Relaxed structures from a DFT study of these cases:
- Ga in place of one Cu atom in the top plane of the Cu(110) surface
- Ga in place of one Cu atom 1.2 Å below the Cu(110) surface
- Ga in place of one Cu atom 2.5 Å below the Cu(110) surface
- Ga in place of one Cu atom 3.7 Å below the Cu(110) surface

They can include metastable forms, forms that only their symmetry keeps from distorting, and reference structures, such as a clean host or a free molecule. Many lattices were held, and may come from another functional. Learned potentials proposed many of the starting structures, and made any amorphous part.

A slab (53 Cu and 1 Ga atoms), relaxed in rev-vdW-DF2 with the first 18 atoms held:
54
Lattice="7.6515 0 0 -2.5505 7.2139 0 0 0 23.7" pbc="T T F"
Cu 0 0 5.5
Cu 3.401 1.202 5.5
Cu -0.85 2.405 5.5
Cu 2.551 3.607 5.5
Cu -1.7 4.809 5.5
Cu 1.7 6.012 5.5
Cu 5.526 0.601 6.775
Cu 1.275 1.803 6.775
Cu 4.676 3.006 6.775
Cu 0.425 4.208 6.775
Cu 3.826 5.41 6.775
Cu -0.425 6.613 6.775
Cu 0 0 8.05
Cu 3.401 1.202 8.05
Cu -0.85 2.405 8.05
Cu 2.551 3.607 8.05
Cu -1.7 4.809 8.05
Cu 1.7 6.012 8.05
Cu 5.526 0.603 9.328
Cu 1.276 1.806 9.329
Cu 4.676 3.006 9.323
Cu 0.425 4.208 9.323
Cu 3.826 5.408 9.329
Cu -0.425 6.611 9.328
Cu 0 0 10.588
Cu 3.4 1.201 10.604
Cu -0.851 2.406 10.608
Cu 2.551 3.607 10.609
Cu -1.7 4.808 10.608
Cu 1.701 6.012 10.604
Cu 5.525 0.603 11.885
Cu 1.272 1.805 11.885
Cu 4.675 3.005 11.88
Cu 0.426 4.209 11.88
Cu 3.829 5.409 11.885
Cu -0.424 6.611 11.885
Cu 0 0 13.129
Cu 3.396 1.204 13.148
Cu 1.705 6.01 13.148
Cu -0.851 2.406 13.154
Cu 2.551 3.607 13.151
Cu -1.7 4.808 13.154
Cu 5.526 0.6 14.474
Cu 1.273 1.803 14.479
Cu 4.683 3.01 14.473
Cu 0.418 4.204 14.473
Cu 3.828 5.412 14.479
Cu -0.425 6.614 14.474
Cu 3.406 1.206 15.623
Cu 2.551 3.607 15.624
Cu 1.695 6.008 15.623
Cu 6.8 2.401 15.653
Cu -1.699 4.813 15.652
Ga 0 0 15.795

A slab (53 Cu and 1 Ga atoms), relaxed in rev-vdW-DF2 with the first 18 atoms held:
54
Lattice="7.6515 0 0 -2.5505 7.2139 0 0 0 23.7" pbc="T T F"
Cu 0 0 5.5
Cu 3.401 1.202 5.5
Cu -0.85 2.405 5.5
Cu 2.551 3.607 5.5
Cu -1.7 4.809 5.5
Cu 1.7 6.012 5.5
Cu 5.526 0.601 6.775
Cu 1.275 1.803 6.775
Cu 4.676 3.006 6.775
Cu 0.425 4.208 6.775
Cu 3.826 5.41 6.775
Cu -0.425 6.613 6.775
Cu 0 0 8.05
Cu 3.401 1.202 8.05
Cu -0.85 2.405 8.05
Cu 2.551 3.607 8.05
Cu -1.7 4.809 8.05
Cu 1.7 6.012 8.05
Cu 5.526 0.601 9.324
Cu 1.275 1.803 9.325
Cu 4.676 3.005 9.325
Cu 0.425 4.209 9.334
Cu 3.826 5.411 9.325
Cu -0.425 6.613 9.325
Cu 0.001 0 10.602
Cu 3.4 1.201 10.602
Cu -0.846 2.407 10.602
Cu 2.549 3.609 10.598
Cu -1.699 4.806 10.598
Cu 1.696 6.01 10.602
Cu 5.527 0.602 11.878
Cu 1.278 1.8 11.877
Cu 4.679 3.004 11.872
Cu 0.426 4.208 11.908
Cu 3.822 5.41 11.871
Cu -0.428 6.614 11.876
Cu 0.012 0.006 13.148
Cu 3.389 1.194 13.148
Cu -0.837 2.402 13.146
Cu 2.544 3.6 13.142
Cu -1.693 4.814 13.142
Cu 1.689 6.013 13.145
Cu 5.526 0.601 14.431
Cu 4.674 2.995 14.423
Cu 3.829 5.417 14.423
Cu 1.282 1.797 14.517
Cu -0.431 6.615 14.516
Ga 0.426 4.207 14.691
Cu 3.449 1.214 15.636
Cu 5.053 7.198 15.635
Cu 6.727 2.358 15.656
Cu 2.646 3.623 15.654
Cu 5.857 4.788 15.654
Cu 1.778 6.054 15.654

A slab (53 Cu and 1 Ga atoms), relaxed in rev-vdW-DF2 with the first 18 atoms held:
54
Lattice="7.6515 0 0 -2.5505 7.2139 0 0 0 23.7" pbc="T T F"
Cu 0 0 5.5
Cu 3.401 1.202 5.5
Cu -0.85 2.405 5.5
Cu 2.551 3.607 5.5
Cu -1.7 4.809 5.5
Cu 1.7 6.012 5.5
Cu 5.526 0.601 6.775
Cu 1.275 1.803 6.775
Cu 4.676 3.006 6.775
Cu 0.425 4.208 6.775
Cu 3.826 5.41 6.775
Cu -0.425 6.613 6.775
Cu 0 0 8.05
Cu 3.401 1.202 8.05
Cu -0.85 2.405 8.05
Cu 2.551 3.607 8.05
Cu -1.7 4.809 8.05
Cu 1.7 6.012 8.05
Cu 5.525 0.602 9.327
Cu 1.276 1.804 9.326
Cu 4.676 3.003 9.326
Cu 0.425 4.21 9.326
Cu 3.825 5.41 9.326
Cu -0.424 6.611 9.327
Cu 0 0 10.588
Cu 3.398 1.201 10.602
Cu -0.852 2.412 10.601
Cu 2.551 3.607 10.604
Cu 5.953 4.801 10.601
Cu 1.703 6.011 10.602
Cu 5.512 0.605 11.88
Cu 1.284 1.815 11.884
Cu 4.669 3.001 11.887
Cu 0.433 4.211 11.886
Cu 3.818 5.397 11.884
Cu -0.41 6.607 11.88
Ga 0.001 -0.001 13.152
Cu 3.403 1.202 13.164
Cu -0.854 2.419 13.161
Cu 2.551 3.606 13.162
Cu -1.695 4.793 13.161
Cu 1.698 6.01 13.164
Cu 5.514 0.607 14.499
Cu 1.282 1.814 14.499
Cu 4.671 3.003 14.485
Cu 0.431 4.21 14.486
Cu 3.82 5.399 14.498
Cu -0.413 6.605 14.5
Cu -0.851 2.411 15.65
Cu 5.951 4.802 15.649
Cu 0 -0.001 15.658
Cu 3.397 1.2 15.651
Cu 2.551 3.607 15.65
Cu 1.705 6.013 15.651

A slab (53 Cu and 1 Ga atoms), relaxed in rev-vdW-DF2 with the first 18 atoms held:
54
Lattice="7.6515 0 0 -2.5505 7.2139 0 0 0 23.7" pbc="T T F"
Cu 0 0 5.5
Cu 3.401 1.202 5.5
Cu -0.85 2.405 5.5
Cu 2.551 3.607 5.5
Cu -1.7 4.809 5.5
Cu 1.7 6.012 5.5
Cu 5.526 0.601 6.775
Cu 1.275 1.803 6.775
Cu 4.676 3.006 6.775
Cu 0.425 4.208 6.775
Cu 3.826 5.41 6.775
Cu -0.425 6.613 6.775
Cu 0 0 8.05
Cu 3.401 1.202 8.05
Cu -0.85 2.405 8.05
Cu 2.551 3.607 8.05
Cu -1.7 4.809 8.05
Cu 1.7 6.012 8.05
Cu 5.527 0.601 9.326
Cu 1.275 1.803 9.32
Cu 4.675 3.006 9.326
Cu 0.423 4.214 9.325
Cu 3.826 5.41 9.324
Cu -0.423 6.607 9.325
Cu 3.416 1.199 10.6
Cu 6.786 2.407 10.6
Cu 2.559 3.619 10.602
Cu 5.948 4.807 10.609
Cu 1.704 6.014 10.609
Cu 5.093 7.201 10.602
Cu 5.524 0.598 11.892
Ga 1.276 1.803 11.9
Cu 4.678 3.007 11.892
Cu 0.42 4.22 11.895
Cu 3.826 5.41 11.895
Cu -0.42 6.599 11.895
Cu 3.414 1.197 13.174
Cu 6.789 2.409 13.174
Cu 2.559 3.616 13.174
Cu 5.949 4.808 13.167
Cu 1.703 6.012 13.167
Cu 5.093 7.203 13.174
Cu 5.528 0.601 14.488
Cu 1.276 1.803 14.518
Cu 4.674 3.004 14.488
Cu 0.425 4.213 14.498
Cu 3.826 5.41 14.486
Cu -0.425 6.607 14.498
Cu 5.944 4.804 15.645
Cu 1.708 6.016 15.645
Cu 3.409 1.201 15.65
Cu 6.794 2.405 15.65
Cu 2.557 3.611 15.652
Cu 5.095 7.209 15.652
